Relaxed crystal structures

UOsSn (F-43m), relaxed in PBE:
{"group": "F-43m", "cell": {"a": 6.558}, "sites": [["U", "4a", 0, 0, 0], ["Sn", "4b", 0.5, 0.5, 0.5], ["Os", "4c", 0.25, 0.25, 0.25]]}

UTc2Al (Fm-3m), relaxed in PBE:
{"group": "Fm-3m", "cell": {"a": 6.461}, "sites": [["U", "4a", 0, 0, 0], ["Tc", "8c", 0.25, 0.25, 0.25], ["Al", "4b", 0.5, 0.5, 0.5]]}

PaUTc2 (Fm-3m), relaxed in PBE:
{"group": "Fm-3m", "cell": {"a": 6.809}, "sites": [["U", "4a", 0, 0, 0], ["Tc", "8c", 0.25, 0.25, 0.25], ["Pa", "4b", 0.5, 0.5, 0.5]]}

URu2Sb (P63/mmc), relaxed in PBE:
{"group": "P6_3/mmc", "cell": {"a": 4.799, "c": 7.818}, "sites": [["U", "2c", "1/3", "2/3", 0.25], ["Sb", "2a", 0, 0, 0], ["Ru", "4f", "1/3", "2/3", 0.5599]]}

URu2In (Pa-3), relaxed in PBE:
{"group": "Pa-3", "cell": {"a": 6.813}, "sites": [["U", "4a", 0, 0, 0], ["In", "4b", 0.5, 0.5, 0.5], ["Ru", "8c", 0.1946, 0.1946, 0.1946]]}
